Relaxed surfaces of AlSbO4 (P-421m)

Miller indices refer to the conventional cell with roughly a = 4.5 Å, c = 5.9 Å. A slab's termination, or an adsorbate's site, needn't be the most stable one. Unless it was free, the lattice is the bulk crystal's, which may come from another functional.

A (110) slab (8 Al, 32 O and 8 Sb atoms), relaxed in r2SCAN:
48
Lattice="5.9565 0 0 0 6.4182 0 0 0 26.4703" pbc="T T F"
O 0.652 4.814 7.057
O 3.734 4.814 7.135
Sb 2.16 4.814 8.183
Al 5.211 4.814 8.202
O 2.18 0.441 8.302
O 5.263 0.38 8.308
O 2.18 2.768 8.302
O 5.263 2.829 8.308
Sb 3.769 1.605 8.528
Al 0.708 1.605 8.642
O 0.744 4.814 9.616
O 3.737 4.814 9.587
O 0.718 1.605 10.43
O 3.742 1.605 10.462
Al 0.719 4.814 11.503
Sb 3.811 4.814 11.53
O 5.269 3.523 11.598
O 2.221 3.586 11.63
O 2.221 6.042 11.63
O 5.269 6.104 11.598
Sb 2.174 1.605 11.746
Al 5.261 1.605 11.719
O 3.773 1.605 12.91
O 0.698 1.605 12.98
O 0.698 4.814 13.49
O 3.773 4.814 13.56
Sb 2.174 4.814 14.725
O 2.221 0.376 14.841
O 2.221 2.833 14.841
Al 5.261 4.814 14.751
O 5.269 0.314 14.873
Sb 3.811 1.605 14.941
O 5.269 2.895 14.873
Al 0.719 1.605 14.967
O 0.718 4.814 16.04
O 3.742 4.814 16.008
O 0.744 1.605 16.855
O 3.737 1.605 16.884
Al 0.708 4.814 17.829
Sb 3.769 4.814 17.943
O 5.263 3.589 18.162
O 2.18 3.65 18.168
O 2.18 5.977 18.168
O 5.263 6.038 18.162
Sb 2.16 1.605 18.287
Al 5.211 1.605 18.268
O 3.734 1.605 19.336
O 0.652 1.605 19.414

A (100) slab (6 Al, 24 O and 6 Sb atoms), relaxed in r2SCAN:
36
Lattice="4.5384 0 0 0 5.9565 0 0 0 27.4382" pbc="T T F"
O 2.964 5.317 7.03
O 2.943 2.224 7.083
Sb 2.363 3.795 7.995
Al 2.418 0.751 8.085
O 1.32 2.205 8.842
O 1.291 5.235 8.864
O 3.632 0.698 9.442
O 3.657 3.752 9.484
Sb 0.034 2.167 10.316
Al 0.032 5.243 10.307
O 0.948 0.695 11.202
O 0.899 3.752 11.167
O 3.169 2.209 11.73
O 3.215 5.255 11.688
Al 2.3 0.703 12.583
Sb 2.302 3.798 12.584
O 1.433 2.21 13.434
O 1.389 5.254 13.486
O 3.659 0.702 13.952
O 3.702 3.747 14.005
Sb 0.032 2.159 14.854
Al 0.031 5.253 14.856
O 0.9 3.747 15.708
O 0.946 0.701 15.75
O 3.217 5.262 16.236
O 3.169 2.204 16.271
Al 2.301 0.713 17.131
Sb 2.303 3.79 17.122
O 1.388 2.204 17.954
O 1.363 5.259 17.997
O 3.56 0.721 18.574
O 3.589 3.752 18.596
Sb 0.094 2.162 19.443
Al 0.149 5.205 19.353
O 0.695 0.639 20.408
O 0.674 3.733 20.355

A (101) slab (6 Al, 24 O and 6 Sb atoms), relaxed in r2SCAN:
36
Lattice="4.5384 0 0 0 7.4884 0 0 0 24.6152" pbc="T T F"
O 0.918 1.211 7.121
O 3.914 4.174 7.384
Al 0.021 2.566 7.79
O 1.421 5.991 7.908
Sb 2.029 0.244 8.36
O 3.138 1.847 8.565
Sb 0.016 5.067 8.955
O 0.976 3.334 9.105
O 3.645 6.852 9.219
O 1.3 0.874 10.011
Al 2.287 2.525 10.143
O 3.146 4.262 10.207
O 0.821 5.815 10.68
Al 4.494 0.024 11.003
O 3.624 1.709 11.176
O 1.441 3.197 11.702
Sb 2.257 5.008 11.826
O 3.126 6.734 12
O 0.857 0.604 12.616
Sb 4.526 2.33 12.789
O 3.71 4.141 12.913
O 1.354 5.629 13.439
Al 2.224 7.313 13.612
O 3.09 1.522 13.935
O 0.877 3.075 14.408
Al 0.018 4.813 14.472
O 3.569 6.464 14.604
O 1.376 0.485 15.396
O 3.245 4.004 15.51
Sb 2.285 2.271 15.66
O 0.868 5.491 16.05
Sb 4.299 7.094 16.255
O 3.691 1.347 16.707
Al 2.29 4.772 16.826
O 1.645 3.163 17.231
O 3.187 6.126 17.494

A (210) slab (12 Al, 48 O and 12 Sb atoms), relaxed in r2SCAN with the first 32 atoms held:
72
Lattice="5.9565 0 0 0 10.1481 0 0 0 27.0639" pbc="T T F"
O 5.255 0.814 11.199
O 2.21 0.876 11.22
O 0.702 5.479 11.404
O 3.746 5.459 11.465
Al 0.705 2.03 11.604
Sb 3.796 2.03 11.604
O 3.746 8.749 11.744
O 0.702 8.728 11.805
O 2.21 3.184 11.989
O 5.255 3.245 12.01
Sb 2.16 5.074 12.619
Al 5.252 5.074 12.619
O 5.255 6.903 13.229
O 2.21 6.964 13.249
O 0.702 1.42 13.433
O 3.746 1.399 13.495
Al 0.705 8.118 13.634
Sb 3.796 8.118 13.634
O 0.702 4.669 13.835
O 3.746 4.689 13.773
O 2.21 9.273 14.019
O 5.255 9.334 14.039
Sb 2.16 1.015 14.649
Al 5.252 1.015 14.649
O 5.255 2.844 15.258
O 2.21 2.905 15.279
O 0.702 7.509 15.463
O 3.746 7.488 15.524
Al 0.705 4.059 15.664
Sb 3.796 4.059 15.664
O 3.746 0.63 15.803
O 0.702 0.61 15.865
O 2.199 9.004 7.008
O 5.282 8.989 6.963
O 0.64 3.457 7.332
O 3.714 3.462 7.424
Sb 3.756 10.008 7.502
Al 0.726 9.991 7.617
O 2.174 1.114 7.811
O 5.221 1.16 7.811
Sb 2.143 3.032 8.387
Al 5.195 2.993 8.372
O 5.28 5.005 9.032
O 2.161 5.073 9.058
O 0.683 9.517 9.394
O 3.746 9.51 9.44
Sb 3.771 6.04 9.6
Al 0.701 6.048 9.705
O 0.723 2.654 9.766
O 3.732 2.684 9.757
O 2.195 7.283 9.876
O 5.241 7.324 9.88
Sb 2.165 9.163 10.59
Al 5.238 9.177 10.595
O 2.195 5.161 16.023
O 5.265 5.234 16.064
Sb 2.151 7.014 16.77
Al 5.202 6.981 16.781
O 0.707 3.419 17.513
O 3.748 3.367 17.524
O 2.161 9.02 17.473
O 5.262 8.954 17.477
Al 0.7 0.038 17.559
Sb 3.756 10.139 17.638
O 3.707 6.705 17.832
O 0.661 6.686 17.893
O 2.184 1.087 18.298
O 5.244 1.117 18.296
Al 5.199 2.947 18.766
Sb 2.163 3.054 18.826
O 3.734 3.019 19.9
O 0.633 2.992 19.953
